Relaxed point defects in ScAsO3 (Pnma)

Each is one defect in a periodic cell, named by the atoms that it adds and removes. Nearby atoms may have rearranged, and its site needn't be the most stable one. Unless it was free, the lattice is the bulk crystal's, which may come from another functional.

One O vacancy (As16O47Sc16), relaxed in r2SCAN:
79
Lattice="0 0 10.2057 -6.0129 7.7672 5.1028 0 -15.5343 -10.2057" pbc="T T T"
Sc -0.033 -11.779 -7.524
O -1.975 -12.265 -6.896
O -3.346 -9.707 -5.986
Sc -2.998 -11.657 -5.086
As -0.067 -9.687 -5.003
O -1.125 -11.039 -4.408
O -1.115 -8.321 -4.392
O -5.757 -5.836 -3.487
O -4.225 -8.276 -3.162
Sc -0.032 -11.721 -2.696
As -3.133 -9.635 -2.651
Sc -0.013 -7.807 -2.547
Sc -0.035 -3.903 -2.542
As -3.005 -5.888 -2.405
O -1.929 -12.226 -1.875
O -1.922 -7.216 -1.818
O -1.971 -4.504 -1.823
O -0.337 -9.753 -1.703
O -3.334 -9.655 -0.852
O -3.33 -1.948 -0.888
O -4.862 -4.445 -0.692
As -5.314 -6.177 -0.269
Sc -2.967 -3.873 0.007
As -0.021 -9.822 0.083
Sc -2.853 -7.765 0.089
As -0.035 -1.912 0.077
O -1.124 -11.11 0.715
O -1.016 -8.377 0.736
O -1.062 -3.277 0.711
O -1.144 -0.558 0.686
O -2.525 -5.793 0.941
O -5.811 -5.875 1.493
O -5.741 1.93 1.68
O -4.114 -8.341 1.802
O -4.105 -3.325 1.823
O -4.137 -0.596 1.812
As -3.081 -9.727 2.434
As -3.081 -1.951 2.441
Sc -0.015 -3.882 2.544
Sc -0.226 0.047 2.47
Sc -0.016 -7.787 2.553
As -3.074 1.967 2.637
As -2.961 -5.804 2.671
O -1.948 -7.196 3.296
O -1.932 -4.447 3.313
O -2.073 0.568 3.255
O -0.345 -9.73 3.427
O -0.345 -1.92 3.42
O -3.334 -1.955 4.23
O -4.939 -7.194 4.355
O -4.928 -4.463 4.35
O -4.894 0.572 4.376
O -4.918 3.315 4.394
As -5.991 -5.81 4.929
As -5.944 1.93 4.988
Sc -3.039 -7.771 5.098
Sc -3.045 -3.889 5.126
Sc -2.997 -0.004 5.105
As -0.045 -1.996 5.196
O -1.111 -3.335 5.832
O -1.043 -0.591 5.763
O -2.75 -5.852 6.018
O -2.696 1.935 5.963
O -5.689 1.94 6.776
O -4.143 -0.6 6.937
O -4.156 -3.342 6.96
O -4.142 4.498 6.957
As -3.104 -1.971 7.526
Sc -0.029 0.023 7.593
As -2.979 1.938 7.744
O -1.938 0.561 8.334
O -0.343 -1.949 8.51
O -4.957 0.578 9.485
O -4.952 3.309 9.486
As -6.011 1.944 10.1
Sc -3.059 0.004 10.173
Sc -3.012 3.883 10.175
O -2.728 1.945 11.058
O -4.132 4.446 12.04
